Relaxed structures from a DFT study of interstitial Cu at the antiphase boundary on (110) in GaP (F-43m); after sliding sideways from the ideal structure

They can include metastable forms, forms that only their symmetry keeps from distorting, and reference structures, such as a clean host or a free molecule. Many lattices were held, and may come from another functional. Learned potentials proposed many of the starting structures, and made any amorphous part.

A periodic cell with the fault and a point defect at one site (1 Cu, 108 Ga and 108 P atoms, charge +1), relaxed in r2SCAN:
217
Lattice="0 10.9329 0 -11.5961 0 0 0 0 34.8195" pbc="T T T"
P -7.732 4.311 0.941
P -3.866 4.31 0.942
P -0.001 4.311 0.941
P -7.732 9.777 0.942
P -3.866 9.777 0.941
P -0.001 9.777 0.942
Ga -9.664 2.947 0.963
Ga -5.799 2.947 0.962
Ga -1.933 2.947 0.962
Ga -9.665 8.413 0.962
Ga -5.799 8.413 0.962
Ga -1.934 8.413 0.962
Ga -7.732 0.214 2.863
Ga -3.867 0.214 2.863
Ga -0.001 0.214 2.863
P -9.664 1.578 2.902
P -5.799 1.578 2.902
P -1.934 1.578 2.901
Ga -7.732 5.68 2.863
Ga -3.867 5.68 2.863
Ga -0.001 5.68 2.862
P -9.664 7.045 2.902
P -5.799 7.045 2.902
P -1.934 7.045 2.902
Ga -9.665 2.964 4.836
Ga -5.799 2.964 4.836
Ga -1.933 2.963 4.836
P -7.732 4.321 4.781
P -3.866 4.321 4.782
P -0.001 4.321 4.782
Ga -9.665 8.43 4.836
Ga -5.799 8.43 4.836
Ga -1.933 8.43 4.836
P -7.732 9.787 4.782
P -3.866 9.787 4.782
P -0.001 9.788 4.782
Ga -7.732 0.094 6.79
Ga -3.866 0.094 6.79
Ga -0.001 0.094 6.791
P -9.665 1.509 6.753
P -5.799 1.509 6.752
P -1.933 1.509 6.753
Ga -7.732 5.56 6.79
Ga -3.866 5.56 6.79
Ga -0.001 5.56 6.791
P -9.665 6.976 6.753
P -5.799 6.976 6.753
P -1.933 6.976 6.753
Ga -7.732 4.013 8.632
Ga -3.866 4.013 8.633
Ga -0.001 4.013 8.633
Ga -7.732 9.48 8.633
Ga -3.866 9.479 8.632
Ga -0.001 9.48 8.634
P -9.664 2.597 8.676
P -5.799 2.597 8.675
P -1.934 2.597 8.676
P -9.664 8.063 8.676
P -5.799 8.063 8.675
P -1.934 8.063 8.676
Ga -9.664 1.142 10.588
Ga -5.798 1.143 10.587
Ga -1.934 1.143 10.588
P -7.731 5.252 10.645
P -3.866 5.252 10.646
P -0.001 5.252 10.645
Ga -9.664 6.609 10.587
Ga -5.799 6.609 10.587
Ga -1.933 6.609 10.588
P -7.731 10.718 10.646
P -3.866 10.718 10.645
P -0.001 10.718 10.647
P -9.664 2.529 12.527
P -5.798 2.528 12.527
P -1.933 2.528 12.527
P -9.664 7.995 12.527
P -5.798 7.995 12.527
P -1.933 7.995 12.527
Ga -7.73 3.893 12.559
Ga -3.866 3.893 12.561
Ga -0.001 3.893 12.56
Ga -7.731 9.359 12.561
Ga -3.866 9.36 12.561
Ga -0.001 9.359 12.562
Ga -9.663 1.158 14.46
Ga -5.798 1.16 14.463
Ga -1.934 1.161 14.462
P -7.731 5.264 14.484
P -3.866 5.264 14.488
P 0 5.265 14.484
Ga -9.664 6.628 14.462
Ga -5.798 6.628 14.463
Ga -1.934 6.628 14.463
P -7.73 10.729 14.489
P -3.866 10.73 14.487
P -0.001 10.73 14.488
P -9.663 2.536 16.408
P -5.796 2.528 16.411
P -1.935 2.529 16.41
Ga -7.725 3.896 16.397
Ga -3.866 3.897 16.403
Ga -0.006 3.896 16.397
P -9.664 7.997 16.41
P -5.797 7.995 16.412
P -1.935 7.996 16.411
Ga -7.729 9.36 16.403
Ga -3.866 9.363 16.403
Ga -0.002 9.361 16.403
Ga -9.663 1.127 18.298
Ga -5.792 1.165 18.344
Ga -1.94 1.166 18.344
P -7.73 5.272 18.321
P -3.865 5.26 18.336
P -0.001 5.273 18.321
Ga -9.664 6.633 18.342
Ga -5.791 6.631 18.345
Ga -1.94 6.632 18.345
P -7.721 10.727 18.34
P -3.865 10.728 18.335
P -0.01 10.727 18.34
Ga -7.68 3.901 20.216
Ga -0.052 3.9 20.216
P -9.664 2.511 20.298
P -5.784 2.514 20.308
P -1.948 2.514 20.307
Ga -3.866 3.901 20.255
P -9.663 8.006 20.286
P -5.795 7.995 20.297
P -1.935 7.996 20.298
Ga -7.725 9.364 20.261
Ga -3.866 9.371 20.258
Ga -0.005 9.364 20.261
Cu -9.659 4.003 22.124
Ga -5.793 1.14 22.25
Ga -1.939 1.141 22.25
P -3.865 5.236 22.197
P -7.697 5.279 22.182
P -0.032 5.276 22.183
Ga -9.663 6.691 22.244
P -7.716 10.703 22.193
P -3.866 10.71 22.193
P -0.016 10.703 22.193
Ga -9.664 1.085 22.264
Ga -5.741 6.661 22.255
Ga -1.988 6.66 22.255
P -9.664 2.561 24.183
P -5.79 2.583 24.168
P -1.941 2.584 24.169
Ga -7.706 4.008 24.238
Ga -3.865 4.013 24.224
Ga -0.024 4.008 24.239
P -9.663 8.077 24.185
P -5.796 8.07 24.184
P -1.934 8.07 24.184
Ga -7.726 9.49 24.221
Ga -3.865 9.493 24.218
Ga -0.004 9.489 24.221
Ga -7.725 0.09 26.074
Ga -3.865 0.094 26.071
Ga -0.005 0.09 26.074
P -9.663 1.499 26.134
P -5.797 1.511 26.101
P -1.933 1.511 26.101
Ga -11.591 5.568 26.074
Ga -7.736 5.567 26.074
Ga -3.865 5.553 26.07
P -9.663 6.98 26.099
P -5.796 6.972 26.101
P -1.935 6.972 26.102
Ga -9.664 2.967 28.042
Ga -5.796 2.962 28.028
Ga -1.934 2.962 28.028
Ga -9.664 8.43 28.034
Ga -5.797 8.425 28.031
Ga -1.934 8.424 28.031
P -7.729 4.321 28.073
P -3.865 4.32 28.076
P -0.002 4.322 28.073
P -7.729 9.783 28.077
P -3.865 9.784 28.072
P -0.002 9.784 28.076
Ga -7.73 0.212 30.002
Ga -3.866 0.211 29.999
Ga -0.001 0.211 30.002
P -9.664 1.575 29.961
P -5.798 1.577 29.954
P -1.933 1.577 29.954
Ga -7.73 5.68 30.001
Ga -3.866 5.678 30.003
Ga -0.001 5.68 30.001
P -9.664 7.043 29.957
P -5.797 7.043 29.958
P -1.934 7.043 29.958
Ga -9.664 2.946 31.908
Ga -5.798 2.945 31.904
Ga -1.933 2.945 31.904
P -7.731 4.309 31.915
P -3.866 4.309 31.916
P -0.001 4.309 31.914
Ga -9.664 8.413 31.905
Ga -5.798 8.413 31.906
Ga -1.934 8.413 31.906
P -7.731 9.776 31.917
P -3.866 9.777 31.915
P -0.001 9.776 31.916
Ga -7.731 0.213 33.843
Ga -3.866 0.213 33.842
Ga -0.001 0.213 33.843
P -9.664 1.578 33.841
P -5.799 1.579 33.839
P -1.933 1.579 33.839
Ga -7.731 5.679 33.841
Ga -3.866 5.679 33.842
Ga -0.001 5.679 33.841
P -9.664 7.045 33.839
P -5.798 7.045 33.839
P -1.934 7.045 33.839

A periodic cell with the fault and a point defect at one site (1 Cu, 108 Ga and 108 P atoms, charge +1), relaxed in r2SCAN:
217
Lattice="0 10.9329 0 -11.5961 0 0 0 0 34.8195" pbc="T T T"
Ga -9.668 2.941 0.947
Ga -5.803 2.94 0.947
Ga -1.938 2.94 0.948
P -7.736 4.304 0.935
P -3.87 4.304 0.935
P -0.005 4.304 0.936
Ga -9.668 8.407 0.948
Ga -5.803 8.407 0.948
Ga -1.938 8.406 0.948
P -7.735 9.77 0.936
P -3.87 9.77 0.935
P -0.005 9.77 0.936
Ga -7.734 5.674 2.85
Ga -7.734 0.207 2.85
Ga -3.869 0.207 2.85
Ga -0.004 0.207 2.85
P -9.667 1.571 2.894
P -5.802 1.571 2.894
P -1.936 1.571 2.895
Ga -3.869 5.674 2.85
Ga -0.004 5.674 2.85
P -9.667 7.038 2.896
P -5.802 7.038 2.896
P -1.937 7.038 2.895
Ga -9.668 2.958 4.817
Ga -5.8 2.959 4.817
Ga -1.935 2.956 4.822
P -7.734 4.315 4.775
P -3.867 4.315 4.775
P -0.003 4.315 4.776
Ga -9.669 8.423 4.823
Ga -5.799 8.423 4.822
Ga -1.935 8.423 4.822
P -7.734 9.78 4.777
P -3.868 9.782 4.776
P -0.003 9.782 4.777
P -9.669 1.506 6.744
P -5.796 1.506 6.743
P -1.935 1.505 6.748
P -9.667 6.969 6.748
P -5.799 6.969 6.748
P -1.935 6.971 6.746
Ga -7.733 0.103 6.77
Ga -3.865 0.087 6.78
Ga -0.004 0.087 6.781
Ga -7.733 5.556 6.776
Ga -3.864 5.554 6.779
Ga -0.005 5.554 6.78
Ga -7.733 4.014 8.622
Ga -3.859 4.012 8.626
Ga -0.01 4.013 8.627
Ga -7.732 9.449 8.579
Ga -3.863 9.475 8.624
Ga -0.006 9.475 8.625
P -9.666 2.602 8.661
P -5.8 2.602 8.661
P -1.935 2.588 8.673
P -9.672 8.052 8.676
P -5.792 8.051 8.675
P -1.934 8.054 8.672
Ga -9.709 1.142 10.547
Ga -5.757 1.142 10.547
Ga -1.935 1.142 10.586
P -3.865 5.247 10.645
P -0.003 5.246 10.646
P -7.733 5.252 10.636
Ga -9.669 6.607 10.592
Ga -5.797 6.606 10.593
Ga -1.934 6.613 10.591
P -7.734 10.702 10.632
P -3.856 10.699 10.651
P -0.015 10.699 10.651
P -9.687 2.534 12.532
P -5.774 2.538 12.531
P -1.933 2.509 12.54
P -9.681 7.979 12.539
P -5.788 7.979 12.539
P -1.936 7.984 12.539
Cu -7.717 1.154 12.583
Ga -7.732 3.949 12.577
Ga -3.818 3.93 12.584
Ga -0.046 3.928 12.584
Ga -7.735 9.3 12.582
Ga -3.863 9.354 12.578
Ga -0.01 9.355 12.579
Ga -9.708 1.156 14.534
Ga -5.76 1.156 14.535
Ga -1.936 1.16 14.501
P -7.734 5.262 14.519
P -3.867 5.261 14.518
P -0.005 5.26 14.517
Ga -9.669 6.625 14.495
Ga -5.799 6.625 14.495
Ga -1.936 6.633 14.496
P -7.736 10.699 14.534
P -3.857 10.71 14.506
P -0.016 10.71 14.506
P -9.668 2.529 16.447
P -5.802 2.529 16.447
P -1.937 2.519 16.438
Ga -7.735 3.893 16.446
Ga -3.864 3.891 16.446
Ga -0.01 3.891 16.446
P -9.676 7.982 16.437
P -5.793 7.982 16.438
P -1.937 7.986 16.439
Ga -3.865 9.356 16.448
Ga -0.008 9.356 16.448
Ga -7.734 9.318 16.496
Ga -9.673 1.153 18.392
Ga -5.798 1.153 18.393
Ga -1.938 1.155 18.388
P -7.735 5.255 18.363
P -3.868 5.254 18.364
P -0.007 5.254 18.364
Ga -9.67 6.616 18.391
Ga -5.8 6.616 18.391
Ga -1.938 6.621 18.388
P -7.736 10.727 18.371
P -3.869 10.722 18.364
P -0.006 10.722 18.363
P -9.669 2.521 20.326
P -5.803 2.52 20.326
P -1.938 2.519 20.325
Ga -7.736 3.884 20.291
Ga -3.87 3.884 20.292
Ga -0.007 3.886 20.292
P -9.669 7.986 20.324
P -5.803 7.985 20.324
P -1.938 7.987 20.324
Ga -7.736 9.349 20.296
Ga -3.871 9.351 20.291
Ga -0.006 9.352 20.291
P -7.737 5.243 22.205
P -3.871 5.243 22.206
P -0.006 5.244 22.206
P -7.737 10.71 22.208
P -3.871 10.709 22.205
P -0.006 10.71 22.206
Ga -9.67 1.135 22.266
Ga -5.803 1.134 22.266
Ga -1.939 1.134 22.265
Ga -9.669 6.601 22.265
Ga -5.804 6.6 22.266
Ga -1.939 6.602 22.265
P -9.67 2.589 24.176
P -5.804 2.588 24.176
P -1.939 2.588 24.176
Ga -7.737 4.005 24.22
Ga -3.871 4.005 24.22
Ga -0.007 4.005 24.22
P -9.67 8.055 24.176
P -5.804 8.054 24.176
P -1.939 8.055 24.176
Ga -7.737 9.47 24.221
Ga -3.872 9.471 24.22
Ga -0.006 9.471 24.22
Ga -7.737 0.086 26.063
Ga -3.872 0.086 26.062
Ga -0.006 0.086 26.062
P -9.67 1.502 26.099
P -5.805 1.501 26.099
P -1.939 1.501 26.099
Ga -7.737 5.552 26.062
Ga -3.872 5.552 26.062
Ga -0.006 5.553 26.062
P -9.67 6.968 26.099
P -5.805 6.967 26.099
P -1.939 6.968 26.099
Ga -9.671 2.956 28.017
Ga -5.805 2.955 28.017
Ga -1.939 2.955 28.017
Ga -9.671 8.422 28.017
Ga -5.805 8.422 28.017
Ga -1.94 8.422 28.017
P -7.738 4.313 28.069
P -3.872 4.313 28.069
P -0.007 4.314 28.07
P -7.738 9.779 28.07
P -3.872 9.779 28.069
P -0.007 9.78 28.07
P -9.671 1.571 29.95
P -5.805 1.57 29.949
P -1.94 1.57 29.949
P -9.671 7.037 29.95
P -5.805 7.037 29.95
P -1.94 7.037 29.949
Ga -7.738 0.206 29.989
Ga -3.872 0.206 29.989
Ga -0.007 0.206 29.99
Ga -7.738 5.673 29.989
Ga -3.872 5.672 29.989
Ga -0.007 5.673 29.99
Ga -9.67 2.939 31.891
Ga -5.805 2.94 31.89
Ga -1.939 2.939 31.891
P -7.738 4.303 31.91
P -3.872 4.303 31.909
P -0.007 4.303 31.91
Ga -9.67 8.406 31.891
Ga -5.805 8.406 31.891
Ga -1.939 8.406 31.891
P -7.738 9.77 31.91
P -3.872 9.77 31.909
P -0.007 9.769 31.91
Ga -7.736 0.206 33.83
Ga -3.871 0.206 33.829
Ga -0.006 0.206 33.83
P -9.669 1.572 33.832
P -5.804 1.572 33.831
P -1.939 1.572 33.832
Ga -7.736 5.673 33.829
Ga -3.871 5.673 33.829
Ga -0.006 5.673 33.83
P -9.669 7.038 33.833
P -5.804 7.038 33.832
P -1.939 7.038 33.832

A periodic cell with the fault and a point defect at one site (1 Cu, 108 Ga and 108 P atoms, charge +1), relaxed in r2SCAN:
217
Lattice="0 10.9329 0 -11.5961 0 0 0 0 34.8195" pbc="T T T"
Ga -9.664 2.935 0.941
Ga -5.792 2.935 0.944
Ga -1.941 2.935 0.944
P -7.73 4.295 0.92
P -3.866 4.306 0.935
P -0.002 4.294 0.921
Ga -9.664 8.437 0.905
Ga -5.793 8.401 0.943
Ga -1.94 8.401 0.943
P -7.722 9.772 0.94
P -3.866 9.772 0.934
P -0.01 9.771 0.94
Ga -7.68 5.663 2.817
Ga -0.05 5.664 2.818
Ga -7.725 0.203 2.859
Ga -3.866 0.197 2.857
Ga -0.006 0.203 2.859
P -9.663 1.56 2.883
P -5.795 1.572 2.897
P -1.935 1.572 2.897
Ga -3.866 5.666 2.854
P -9.664 7.047 2.905
P -5.785 7.051 2.906
P -1.947 7.051 2.906
Ga -9.662 2.874 4.841
P -7.695 4.286 4.781
P -3.864 4.33 4.796
P -0.03 4.289 4.781
Cu -9.655 5.567 4.762
Ga -5.793 8.426 4.847
Ga -1.939 8.426 4.847
P -7.716 9.797 4.792
P -3.866 9.789 4.791
P -0.016 9.797 4.792
Ga -5.739 2.905 4.855
Ga -1.986 2.907 4.855
Ga -9.664 8.483 4.864
Ga -7.726 0.077 6.819
Ga -3.865 0.073 6.817
Ga -0.004 0.077 6.82
P -9.663 1.49 6.782
P -5.795 1.496 6.783
P -1.934 1.497 6.783
Ga -7.705 5.559 6.837
Ga -3.866 5.554 6.822
Ga -0.026 5.56 6.838
P -9.664 7.01 6.785
P -5.79 6.984 6.766
P -1.942 6.984 6.766
P -9.663 2.588 8.696
P -5.796 2.595 8.699
P -1.934 2.595 8.7
Ga -11.591 4 8.673
Ga -7.736 4 8.672
Ga -3.865 4.014 8.668
P -9.663 8.07 8.736
P -5.798 8.056 8.699
P -1.933 8.056 8.7
Ga -7.725 9.478 8.673
Ga -3.865 9.472 8.669
Ga -0.005 9.477 8.673
Ga -9.663 1.138 10.631
Ga -5.797 1.143 10.628
Ga -1.934 1.143 10.629
Ga -9.663 6.6 10.642
Ga -5.796 6.606 10.625
Ga -1.934 6.606 10.626
P -7.729 5.246 10.671
P -3.865 5.247 10.674
P -0.001 5.246 10.671
P -7.729 10.718 10.675
P -3.865 10.716 10.67
P -0.002 10.718 10.675
P -9.664 2.526 12.554
P -5.797 2.525 12.556
P -1.934 2.525 12.556
Ga -7.729 3.888 12.6
Ga -3.866 3.89 12.601
Ga -0.001 3.888 12.6
P -9.663 7.993 12.56
P -5.798 7.991 12.551
P -1.933 7.991 12.552
Ga -7.729 9.357 12.6
Ga -3.866 9.357 12.597
Ga -0.001 9.357 12.6
Ga -9.664 1.155 14.503
Ga -5.798 1.155 14.504
Ga -1.934 1.155 14.504
P -7.731 5.259 14.513
P -3.866 5.26 14.515
P -0.001 5.259 14.513
Ga -9.664 6.623 14.507
Ga -5.798 6.624 14.502
Ga -1.933 6.623 14.502
P -7.731 10.725 14.515
P -3.866 10.724 14.513
P -0.001 10.725 14.515
P -9.664 2.524 16.437
P -5.799 2.524 16.438
P -1.934 2.524 16.437
Ga -7.731 3.889 16.44
Ga -3.866 3.89 16.441
Ga -0.001 3.889 16.44
P -9.664 7.99 16.44
P -5.799 7.99 16.437
P -1.933 7.99 16.437
Ga -7.731 9.356 16.442
Ga -3.866 9.356 16.441
Ga -0.001 9.356 16.442
Ga -9.664 1.156 18.38
Ga -5.799 1.155 18.381
Ga -1.934 1.156 18.38
P -7.732 5.258 18.359
P -3.866 5.258 18.36
P -0.001 5.258 18.359
Ga -9.664 6.622 18.382
Ga -5.799 6.622 18.38
Ga -1.934 6.622 18.38
P -7.732 10.725 18.36
P -3.866 10.725 18.359
P -0.001 10.725 18.36
P -9.664 2.524 20.32
P -5.799 2.523 20.321
P -1.934 2.524 20.32
Ga -7.732 3.888 20.281
Ga -3.867 3.888 20.282
Ga -0.001 3.888 20.281
P -9.664 7.99 20.321
P -5.799 7.99 20.32
P -1.934 7.99 20.32
Ga -7.732 9.355 20.282
Ga -3.867 9.355 20.281
Ga -0.001 9.355 20.282
P -7.732 5.247 22.2
P -3.866 5.247 22.201
P -0.001 5.247 22.2
P -7.732 10.713 22.201
P -3.866 10.713 22.2
P -0.001 10.714 22.201
Ga -9.664 1.138 22.254
Ga -5.799 1.138 22.255
Ga -1.934 1.138 22.254
Ga -9.664 6.605 22.255
Ga -5.799 6.604 22.254
Ga -1.934 6.605 22.254
P -9.665 2.592 24.171
P -5.799 2.592 24.171
P -1.934 2.592 24.171
Ga -7.732 4.008 24.209
Ga -3.867 4.008 24.21
Ga -0.001 4.008 24.209
P -9.664 8.058 24.172
P -5.799 8.058 24.171
P -1.934 8.058 24.171
Ga -7.732 9.474 24.21
Ga -3.866 9.474 24.209
Ga -0.001 9.474 24.21
Ga -7.732 0.088 26.052
Ga -3.867 0.088 26.052
Ga -0.001 0.088 26.052
P -9.665 1.504 26.094
P -5.799 1.504 26.095
P -1.934 1.504 26.094
Ga -7.732 5.555 26.051
Ga -3.867 5.555 26.052
Ga -0.001 5.555 26.051
P -9.665 6.971 26.095
P -5.799 6.971 26.094
P -1.934 6.971 26.094
Ga -9.665 2.958 28.006
Ga -5.799 2.958 28.006
Ga -1.933 2.958 28.006
Ga -9.665 8.425 28.007
Ga -5.799 8.425 28.006
Ga -1.934 8.425 28.006
P -7.732 4.316 28.064
P -3.866 4.316 28.065
P -0.001 4.316 28.064
P -7.732 9.782 28.066
P -3.866 9.782 28.065
P -0.001 9.783 28.066
P -9.665 1.573 29.945
P -5.799 1.572 29.946
P -1.934 1.573 29.946
P -9.665 7.039 29.947
P -5.799 7.039 29.945
P -1.934 7.039 29.945
Ga -7.732 0.208 29.98
Ga -3.866 0.208 29.98
Ga -0.001 0.208 29.981
Ga -7.731 5.674 29.978
Ga -3.866 5.674 29.981
Ga -0.002 5.674 29.979
Ga -9.665 2.94 31.881
Ga -5.799 2.939 31.882
Ga -1.934 2.939 31.883
P -7.732 4.303 31.903
P -3.866 4.303 31.907
P -0.001 4.303 31.904
Ga -9.665 8.409 31.881
Ga -5.798 8.407 31.881
Ga -1.934 8.406 31.881
P -7.731 9.771 31.908
P -3.866 9.77 31.905
P -0.002 9.771 31.908
Ga -7.73 0.206 33.822
Ga -3.866 0.203 33.822
Ga -0.002 0.206 33.823
P -9.664 1.57 33.829
P -5.797 1.571 33.83
P -1.935 1.571 33.831
Ga -7.725 5.672 33.816
Ga -3.867 5.67 33.822
Ga -0.007 5.672 33.817
P -9.664 7.032 33.829
P -5.797 7.039 33.829
P -1.936 7.039 33.829

A periodic cell with the fault and a point defect at one site (1 Cu, 108 Ga and 108 P atoms, charge +1), relaxed in r2SCAN:
217
Lattice="0 10.9329 0 -11.5961 0 0 0 0 34.8195" pbc="T T T"
Ga -9.657 2.948 0.925
Ga -5.801 2.947 0.94
Ga -1.944 2.948 0.925
P -7.731 4.315 0.93
P -3.871 4.315 0.93
P -0.003 4.302 0.903
Ga -9.664 8.425 0.937
Ga -5.8 8.419 0.933
Ga -1.937 8.424 0.937
P -7.731 9.784 0.925
P -3.87 9.784 0.926
P -0.003 9.788 0.937
Ga -7.722 0.205 2.846
Ga -3.877 0.206 2.846
Ga -7.727 5.692 2.837
Ga -3.873 5.692 2.836
Ga -0.002 5.72 2.76
Ga -0.002 0.214 2.859
P -9.657 1.573 2.874
P -5.8 1.583 2.896
P -1.943 1.574 2.876
P -9.66 7.057 2.89
P -5.8 7.059 2.886
P -1.941 7.057 2.889
Ga -9.58 2.996 4.748
Ga -2.018 2.998 4.749
P 0 4.382 4.728
Ga -5.799 2.96 4.827
P -7.699 4.364 4.787
P -3.899 4.365 4.787
Ga -9.67 8.419 4.839
Ga -5.798 8.418 4.833
Ga -1.927 8.419 4.839
P -7.734 9.778 4.772
P -3.863 9.779 4.773
P 0 9.789 4.787
Cu 0.001 2.578 6.201
Ga 0 0.018 6.838
Ga -7.687 0.051 6.789
Ga -3.907 0.051 6.789
P -9.63 1.517 6.804
P -5.797 1.524 6.755
P -1.964 1.518 6.805
Ga -11.595 5.559 6.799
Ga -7.724 5.563 6.825
Ga -3.869 5.563 6.825
P -9.662 6.974 6.772
P -5.796 6.986 6.77
P -1.931 6.974 6.772
P -9.637 2.593 8.744
P -5.795 2.59 8.694
P -1.953 2.593 8.745
Ga -11.593 3.998 8.687
Ga -7.715 4.022 8.672
Ga -3.875 4.022 8.672
P -9.658 8.058 8.699
P -5.796 8.07 8.695
P -1.934 8.058 8.698
Ga -11.594 9.461 8.712
Ga -7.733 9.482 8.673
Ga -3.859 9.482 8.672
Ga -5.794 1.144 10.625
Ga -9.651 6.613 10.629
Ga -5.795 6.622 10.63
Ga -1.938 6.613 10.629
Ga -9.651 1.135 10.657
Ga -1.938 1.135 10.656
P -11.592 5.264 10.666
P -7.721 5.256 10.677
P -3.869 5.256 10.677
P -11.592 10.722 10.691
P -7.723 10.713 10.678
P -3.865 10.712 10.677
P -9.656 2.533 12.566
P -5.792 2.527 12.553
P -1.929 2.532 12.566
Ga -11.591 3.894 12.595
Ga -7.721 3.896 12.603
Ga -3.864 3.896 12.604
P -9.657 7.994 12.557
P -5.793 7.994 12.562
P -1.928 7.993 12.557
Ga -11.591 9.355 12.611
Ga -7.723 9.357 12.606
Ga -3.862 9.356 12.605
Ga -9.658 1.16 14.513
Ga -5.792 1.159 14.504
Ga -1.926 1.161 14.513
P -11.589 5.262 14.511
P -7.723 5.261 14.518
P -3.86 5.261 14.519
Ga -9.656 6.625 14.506
Ga -5.792 6.625 14.51
Ga -1.927 6.624 14.506
P -11.59 10.729 14.52
P -7.725 10.729 14.516
P -3.858 10.729 14.516
P -9.656 2.527 16.443
P -5.791 2.525 16.439
P -1.925 2.528 16.443
Ga -11.589 3.893 16.441
Ga -7.723 3.892 16.445
Ga -3.859 3.892 16.445
P -9.656 7.993 16.439
P -5.791 7.994 16.441
P -1.926 7.993 16.438
Ga -11.589 9.358 16.446
Ga -7.724 9.359 16.444
Ga -3.858 9.359 16.443
Ga -9.655 1.158 18.385
Ga -5.79 1.158 18.382
Ga -1.925 1.158 18.385
P -11.588 5.262 18.359
P -7.722 5.261 18.362
P -3.858 5.262 18.362
Ga -9.654 6.625 18.382
Ga -5.79 6.625 18.384
Ga -1.925 6.625 18.382
P -11.588 10.727 18.363
P -7.723 10.727 18.362
P -3.857 10.728 18.361
P -9.654 2.527 20.322
P -5.789 2.526 20.321
P -1.924 2.528 20.322
Ga -11.587 3.892 20.281
Ga -7.721 3.891 20.284
Ga -3.857 3.892 20.283
P -9.654 7.993 20.321
P -5.789 7.993 20.322
P -1.924 7.994 20.321
Ga -11.587 9.358 20.284
Ga -7.722 9.357 20.284
Ga -3.857 9.358 20.283
P -7.723 5.25 22.201
P -11.588 5.251 22.199
P -3.857 5.251 22.201
P -11.588 10.717 22.202
P -7.723 10.716 22.201
P -3.857 10.717 22.201
Ga -9.655 1.141 22.256
Ga -5.79 1.141 22.256
Ga -1.924 1.142 22.255
Ga -9.655 6.608 22.256
Ga -5.79 6.607 22.256
Ga -1.925 6.608 22.255
P -9.657 2.596 24.171
P -5.792 2.596 24.171
P -1.926 2.596 24.17
Ga -11.59 4.012 24.208
Ga -7.724 4.011 24.211
Ga -3.859 4.012 24.21
P -9.657 8.062 24.171
P -5.792 8.062 24.171
P -1.926 8.063 24.17
Ga -11.59 9.478 24.211
Ga -7.724 9.478 24.21
Ga -3.859 9.478 24.209
Ga -11.592 5.561 26.048
Ga -11.592 0.094 26.052
Ga -7.726 0.093 26.051
Ga -3.861 0.093 26.051
P -9.659 1.509 26.093
P -5.794 1.509 26.094
P -1.929 1.509 26.093
Ga -7.727 5.56 26.052
Ga -3.861 5.559 26.052
P -9.659 6.976 26.094
P -5.794 6.975 26.094
P -1.929 6.976 26.093
Ga -9.663 2.965 28.003
Ga -5.797 2.965 28.005
Ga -1.931 2.965 28.003
Ga -9.663 8.433 28.005
Ga -5.797 8.431 28.004
Ga -1.932 8.432 28.005
P -7.73 4.322 28.064
P -3.864 4.322 28.064
P 0.001 4.323 28.06
P -7.729 9.789 28.063
P -3.865 9.789 28.063
P 0.001 9.789 28.065
P -9.665 1.581 29.941
P -5.8 1.582 29.944
P -1.934 1.58 29.941
P -9.665 7.048 29.943
P -5.799 7.047 29.942
P -1.934 7.048 29.943
Ga -7.732 0.217 29.978
Ga -3.867 0.216 29.977
Ga -0.001 0.216 29.98
Ga -7.733 5.683 29.977
Ga -3.866 5.683 29.978
Ga -0.001 5.685 29.972
Ga -9.666 2.951 31.874
Ga -5.801 2.952 31.879
Ga -1.936 2.951 31.874
P -7.734 4.315 31.903
P -3.868 4.314 31.903
P -0.003 4.314 31.894
Ga -9.666 8.417 31.879
Ga -5.801 8.416 31.877
Ga -1.936 8.417 31.879
P -7.733 9.779 31.902
P -3.869 9.779 31.902
P -0.003 9.78 31.906
Ga -7.732 0.217 33.815
Ga -3.871 0.217 33.815
Ga -0.004 0.217 33.821
P -9.666 1.58 33.818
P -5.801 1.585 33.825
P -1.938 1.581 33.818
Ga -7.734 5.685 33.819
Ga -3.869 5.684 33.818
Ga -0.003 5.687 33.803
P -5.801 7.049 33.824
P -9.666 7.051 33.827
P -1.936 7.051 33.827
